Ba2SCl2 (P-3m1)

Ba2SCl2 was built from Ca2SCl2 (P-3m1; itself a constructed crystal) by replacing Ca by Ba.

VASP relaxed the cell in HSE06+D3, with PBE PAW potentials (S, Cl, Ba_sv_GW), a 520 eV cutoff, Gaussian smearing of 0.02 eV, 25% exact exchange screened at 0.2 1/Å, and energies, forces and stresses corrected to twice the k-points along each axis by r2SCAN's change. That geometry also served for RPA@r2SCAN (VASP). A copy was also relaxed with r2SCAN+D3(BJ) (our DFT code).

Computing times, on virtual CPUs of a shared AMD EPYC server
Method | k-points | One run
HSE06+D3 (VASP) | 3×3×2 | not given
r2SCAN+D3(BJ) (our DFT code) | 6×6×3 | 21 s on 1 CPU
r2SCAN+D3(BJ) (GPAW) | 6×6×3 | not given
TASK (VASP) | 6×6×3 | not given
PBE0 (Quantum ESPRESSO) | 4×4×2 | not given
RPA@r2SCAN (VASP) | n/a | not given
HSE06+BSE (VASP) | 8×8×3 | not given
One run is the wall time to compute the 5-atom cell from scratch, at fixed geometry with those k-points, plus any analysis of its bands, orbitals and charges, which differs between methods. Semilocal runs correct the energies, forces and stresses of HSE06+D3 (VASP) for a coarse k-mesh, and a single run's time leaves them out. The time of a method with +BSE in its name includes its semilocal bands and screening, but not the run whose gap it borrows. The RPA's time for a cell covers about twenty starts of its program, on the primitive cell and several k-meshes, which count as one run.

The cell's proportions changed by 32% as it relaxed. The formation energy's elemental references include the S8 molecule. The RPA's numerical error is about 5 meV per atom in a crystal with a clear gap and 15 in one without, or at times three times that, so it doesn't resolve smaller differences. HSE06+D3 (VASP): In tests on layered crystals, this functional mostly had a layer's own lattice within 1%, but put the layers 2 to 3% too far apart. The HSE06+D3 k-mesh is coarse, which can put its gap about 0.05 eV off.

The crystal is trigonal (P-3m1). Its primitive cell in extended XYZ format, in Å:
5
Lattice="4.8146 0 0 -2.4073 4.1695 0 0 0 8.0436" pbc="T T T"
S 0 0 0
Cl 0 2.78 5.071
Cl 2.407 1.39 2.973
Ba 0 2.78 1.731
Ba 2.407 1.39 6.313

Ba has 4 Cl at 3.04 to 3.34 and 3 S at 3.27 Å.

At 0 K, HSE06+D3 finds no imaginary vibration at the zone centre.

Band gap (eV): HSE06+D3 gives 4.50, r2SCAN+D3(BJ) gives 3.82
Formation energy (eV/atom): r2SCAN+D3(BJ) gives −2.771, RPA@r2SCAN gives −2.715
Volume per atom (Å³): HSE06+D3 gives 32.29, r2SCAN+D3(BJ) gives 32.33
Harmonic-mean electron mass (m_e): r2SCAN+D3(BJ) gives 0.646

In HSE06+D3 the gap is nearly direct. Excitons were added by the Bethe-Salpeter equation (HSE06+BSE, in VASP), on r2SCAN bands moved rigidly to the gap of HSE06+D3. In tests, such excitons' binding energies lay 10 to 90% above those of published calculations. The ions are held still. In a polar crystal their screening weakens the real binding, at times severalfold if it is well under 1 eV. The equation's k-mesh and limited bands can put its refractive index 5% off, or 10% near the absorption edge. HSE06's gap is often 1 to 3 eV too narrow in a wide-gap crystal, and about 1 eV in a thin film, which puts the excitons too low by as much, and an index up to 15% too high. In HSE06+BSE, the lowest direct exciton's binding energy is 0.85 eV, the lowest bright exciton's energy is 3.85 eV and the mean refractive index at 589 nm is 2.05. The binding energy counts from the smallest direct gap, and that exciton is dark or weak. The cohesive energies that follow leave out zero-point motion and spin-orbit coupling. Auxiliary-field quantum Monte Carlo (AFQMC, in our DFT code with VASP) gives a cohesive energy of 4.58 ± 0.11 eV/atom at the HSE06+D3 geometry, while PBEsol gives 4.57, r2SCAN gives 4.61, Hartree-Fock gives 3.47 and the RPA on Hartree-Fock's orbitals gives 4.43.